Relaxed crystal structures

CuMgN (I4/mmm), relaxed in HSE06:
{"group": "I4/mmm", "cell": {"a": 8.687, "c": 4.163}, "sites": [["Mg", "8i", 0.3369, 0, 0], ["Cu", "8h", 0.3452, 0.3452, 0], ["N", "8j", 0.193, 0.5, 0]]}

TlCuO (I4/mmm), no spin, relaxed in HSE06:
{"group": "I4/mmm", "cell": {"a": 8.87, "c": 5.978}, "sites": [["Tl", "8i", 0.2898, 0, 0], ["Cu", "8h", 0.3519, 0.3519, 0], ["O", "8j", 0.2068, 0.5, 0]]}

CuBeN (I4/mmm), relaxed in HSE06:
{"group": "I4/mmm", "cell": {"a": 8.532, "c": 3.216}, "sites": [["Be", "8i", 0.3632, 0, 0], ["Cu", "8h", 0.3417, 0.3417, 0], ["N", "8j", 0.1829, 0.5, 0]]}

AgCuO (I4/mmm), no spin, relaxed in HSE06:
{"group": "I4/mmm", "cell": {"a": 10.358, "c": 3.658}, "sites": [["Cu", "8i", 0.2981, 0, 0], ["Ag", "8h", 0.3394, 0.3394, 0], ["O", "8j", 0.2056, 0.5, 0]]}

Cu2O (I4/mmm), relaxed in HSE06:
{"group": "I4/mmm", "cell": {"a": 9.515, "c": 3.739}, "sites": [["Cu", "8i", 0.2888, 0, 0], ["Cu", "8h", 0.3546, 0.3546, 0], ["O", "8j", 0.2225, 0.5, 0]]}

CuAuS (I4/mmm), no spin, relaxed in HSE06:
{"group": "I4/mmm", "cell": {"a": 11.233, "c": 4.058}, "sites": [["Cu", "8i", 0.3786, 0, 0], ["Au", "8h", 0.3431, 0.3431, 0], ["S", "8j", 0.2099, 0.5, 0]]}

CuAuO (I4/mmm), relaxed in HSE06:
{"group": "I4/mmm", "cell": {"a": 10.218, "c": 3.752}, "sites": [["Cu", "8i", 0.2979, 0, 0], ["Au", "8h", 0.348, 0.348, 0], ["O", "8j", 0.2117, 0.5, 0]]}

CaCuN (I4/mmm), no spin, relaxed in HSE06:
{"group": "I4/mmm", "cell": {"a": 8.908, "c": 4.939}, "sites": [["Ca", "8i", 0.3189, 0, 0], ["Cu", "8h", 0.3503, 0.3503, 0], ["N", "8j", 0.2016, 0.5, 0]]}

SrCuN (I4/mmm), relaxed in r2SCAN:
{"group": "I4/mmm", "cell": {"a": 9.061, "c": 5.355}, "sites": [["Sr", "8i", 0.3075, 0, 0], ["Cu", "8h", 0.3544, 0.3544, 0], ["N", "8j", 0.2081, 0.5, 0]]}

BaCuN (I4/mmm), relaxed in r2SCAN:
{"group": "I4/mmm", "cell": {"a": 9.201, "c": 5.82}, "sites": [["Ba", "8i", 0.2982, 0, 0], ["Cu", "8h", 0.3574, 0.3574, 0], ["N", "8j", 0.2128, 0.5, 0]]}

SrCuN (I4/mmm), relaxed in HSE06:
{"group": "I4/mmm", "cell": {"a": 9.121, "c": 5.342}, "sites": [["Sr", "8i", 0.3106, 0, 0], ["Cu", "8h", 0.354, 0.354, 0], ["N", "8j", 0.2081, 0.5, 0]]}
